Relaxed crystal structures

K3B6O10Cl (R3m), relaxed in r2SCAN:
{"group": "R3m", "cell": {"a": 10.075, "c": 8.859}, "sites": [["K", "9b", 0.1539, -0.1539, 0.317], ["B", "9b", -0.0873, 0.0873, -0.0142], ["B", "9b", 0.1506, -0.1506, -0.1291], ["O", "3a", 0, 0, -0.0227], ["O", "9b", -0.1105, 0.1105, 0.1429], ["O", "18c", 0.2347, 0.2339, -0.0926], ["Cl", "3a", 0, 0, 0.5265]]}

KBCl4 (Pnma), relaxed in r2SCAN:
{"group": "Pnma", "cell": {"a": 10.532, "b": 6.568, "c": 8.758}, "sites": [["K", "4c", 0.1819, 0.25, 0.1686], ["B", "4c", 0.073, 0.25, 0.6927], ["Cl", "4c", 0.2105, 0.25, 0.5604], ["Cl", "4c", -0.0784, 0.25, 0.5889], ["Cl", "8d", 0.0832, 0.0202, 0.8189]]}

KSiBO4 (Pna21), relaxed in r2SCAN:
{"group": "Pna2_1", "cell": {"a": 8.36, "b": 8.328, "c": 4.818}, "sites": [["K", "4a", 0.4953, 0.2014, 0.75], ["Si", "4a", 0.1811, 0.0803, 0.2626], ["B", "4a", 0.3165, 0.4064, 0.2626], ["O", "4a", -0.0092, 0.0995, 0.2676], ["O", "4a", 0.2581, 0.2495, 0.3564], ["O", "4a", 0.241, -0.0578, 0.4803], ["O", "4a", 0.2443, 0.0314, -0.0452]]}

K3Si3B2O10Cl (C2), relaxed in r2SCAN:
{"group": "C2", "cell": {"a": 9.326, "b": 9.317, "c": 6.207, "beta": 92.85}, "sites": [["K", "4c", 0.213, 0.25, 0.8585], ["K", "2b", 0, 0.5019, 0.5], ["Cl", "2a", 0, 0.5113, 0], ["Si", "2a", 0, -0.0002, 0], ["Si", "4c", -0.1459, -0.1276, 0.3761], ["B", "4c", 0.1219, 0.1432, 0.3965], ["O", "4c", 0.0864, 0.0987, 0.1716], ["O", "4c", -0.1113, -0.1032, 0.1226], ["O", "2b", 0, 0.2018, 0.5], ["O", "2b", 0, -0.1915, 0.5], ["O", "4c", 0.1919, 0.022, 0.5176], ["O", "4c", 0.23, 0.2582, 0.3908]]}

K3Si3B2O10Br (C2), relaxed in r2SCAN:
{"group": "C2", "cell": {"a": 9.324, "b": 9.322, "c": 6.239, "beta": 92.68}, "sites": [["K", "4c", 0.2181, 0.25, 0.8556], ["K", "2b", 0, 0.5017, 0.5], ["Br", "2a", 0, 0.523, 0], ["Si", "2a", 0, 0.0045, 0], ["Si", "4c", -0.1456, -0.1245, 0.3767], ["B", "4c", 0.122, 0.1461, 0.3954], ["O", "4c", 0.0868, 0.1031, 0.1706], ["O", "4c", -0.1108, -0.0982, 0.1245], ["O", "2b", 0, 0.2037, 0.5], ["O", "2b", 0, -0.1889, 0.5], ["O", "4c", 0.1919, 0.0241, 0.5143], ["O", "4c", 0.23, 0.2613, 0.3907]]}

K3Si3B2O10Cl (P1), relaxed in r2SCAN:
{"group": "P1", "cell": {"a": 6.501, "b": 6.578, "c": 6.094, "alpha": 89.97, "beta": 90.63, "gamma": 90.03}, "sites": [["K", "1a", 0.47, 0.02, 0.85], ["K", "1a", 0.0042, 0.5192, 0.0995], ["K", "1a", 0.4749, 0.518, 0.4535], ["Cl", "1a", 0.4991, 0.5166, 0.9541], ["B", "1a", -0.0055, 0.0232, -0.0112], ["B", "1a", 0.2433, 0.0304, 0.3371], ["Si", "1a", -0.289, 0.0122, 0.3375], ["Si", "1a", -0.0122, 0.2769, 0.6051], ["Si", "1a", 0.0069, -0.2311, 0.6057], ["O", "1a", 0.157, 0.0906, 0.1309], ["O", "1a", -0.1895, -0.046, 0.1068], ["O", "1a", -0.0689, 0.1951, 0.8438], ["O", "1a", 0.0629, -0.1488, 0.8463], ["O", "1a", 0.1999, 0.1878, 0.5105], ["O", "1a", 0.1705, -0.1717, 0.4182], ["O", "1a", -0.2023, 0.2318, 0.4308], ["O", "1a", -0.2241, -0.1589, 0.5245], ["O", "1a", 0.4686, 0.0183, 0.3216], ["O", "1a", 0.0054, 0.5226, 0.6126]]}

K2NaSi3B2O10Cl (P1), relaxed in r2SCAN:
{"group": "P1", "cell": {"a": 6.486, "b": 6.567, "c": 6.046, "alpha": 90, "beta": 90.55, "gamma": 89.95}, "sites": [["K", "1a", 0.47, 0.02, 0.85], ["K", "1a", -0.0014, 0.5412, 0.1021], ["Na", "1a", 0.4698, 0.4657, 0.4382], ["Cl", "1a", 0.4936, 0.5241, 0.9679], ["B", "1a", -0.0047, 0.043, -0.0106], ["B", "1a", 0.2447, 0.0516, 0.3372], ["Si", "1a", -0.2878, 0.0317, 0.339], ["Si", "1a", -0.013, 0.2991, 0.6064], ["Si", "1a", 0.0099, -0.2102, 0.6064], ["O", "1a", 0.1565, 0.1136, 0.1319], ["O", "1a", -0.1878, -0.0299, 0.1079], ["O", "1a", -0.072, 0.2138, 0.8443], ["O", "1a", 0.0677, -0.1282, 0.8482], ["O", "1a", 0.2019, 0.2126, 0.5117], ["O", "1a", 0.1747, -0.1504, 0.4187], ["O", "1a", -0.204, 0.2552, 0.4301], ["O", "1a", -0.2223, -0.1364, 0.5287], ["O", "1a", 0.4699, 0.0465, 0.3214], ["O", "1a", 0.0054, 0.544, 0.6152]]}

RbK2Si3B2O10Cl (P1), relaxed in r2SCAN:
{"group": "P1", "cell": {"a": 6.521, "b": 6.599, "c": 6.126, "alpha": 89.98, "beta": 90.6, "gamma": 90.18}, "sites": [["K", "1a", 0.47, 0.02, 0.85], ["K", "1a", 0.0031, 0.5192, 0.0979], ["Rb", "1a", 0.4746, 0.5202, 0.4448], ["Cl", "1a", 0.5051, 0.5156, 0.9459], ["B", "1a", -0.0053, 0.0234, -0.0111], ["B", "1a", 0.2421, 0.03, 0.3374], ["Si", "1a", -0.2889, 0.0124, 0.3378], ["Si", "1a", -0.0117, 0.2767, 0.6053], ["Si", "1a", 0.0054, -0.2309, 0.6058], ["O", "1a", 0.1582, 0.0885, 0.1304], ["O", "1a", -0.1901, -0.0434, 0.107], ["O", "1a", -0.0656, 0.1955, 0.844], ["O", "1a", 0.0602, -0.1495, 0.8462], ["O", "1a", 0.1983, 0.1864, 0.5097], ["O", "1a", 0.1671, -0.1701, 0.4183], ["O", "1a", -0.2002, 0.2299, 0.4314], ["O", "1a", -0.2236, -0.1572, 0.5243], ["O", "1a", 0.4685, 0.0176, 0.3234], ["O", "1a", 0.0044, 0.5226, 0.6114]]}

K3Si3B2O10Cl (P21212), relaxed in r2SCAN:
{"group": "P2_12_12", "cell": {"a": 9.118, "b": 9.241, "c": 6.117}, "sites": [["K", "4c", 0.2601, 0.228, 0.1326], ["K", "2b", 0, 0.5, 0.4535], ["Cl", "2b", 0, 0.5, -0.0416], ["Si", "2a", 0, 0, -0.0294], ["Si", "4c", -0.1252, 0.1407, 0.3819], ["B", "4c", 0.1449, 0.1258, 0.6104], ["O", "4c", 0.0754, 0.125, 0.8272], ["O", "4c", -0.1215, 0.0748, 0.1319], ["O", "4c", 0.0423, 0.1848, 0.446], ["O", "4c", 0.1925, -0.0228, 0.5498], ["O", "4c", 0.2775, 0.2153, 0.6151]]}

K3Si3B2O10Cl (I-4), relaxed in r2SCAN:
{"group": "I-4", "cell": {"a": 9.215, "c": 12.233}, "sites": [["K", "8g", 0.2514, 0.2537, 0.4377], ["K", "2c", 0, 0.5, 0.25], ["K", "2d", 0, 0.5, 0.75], ["Cl", "4f", 0, 0.5, 0.0011], ["Si", "2a", 0, 0, 0], ["Si", "2b", 0, 0, 0.5], ["Si", "8g", -0.1408, 0.126, 0.302], ["B", "8g", 0.1304, 0.1359, 0.187], ["O", "8g", 0.0653, 0.1274, 0.0779], ["O", "8g", -0.1335, 0.0536, 0.4253], ["O", "8g", 0.0206, 0.1803, 0.2698], ["O", "8g", 0.1992, -0.0044, 0.2174], ["O", "8g", 0.2423, 0.2486, 0.19]]}
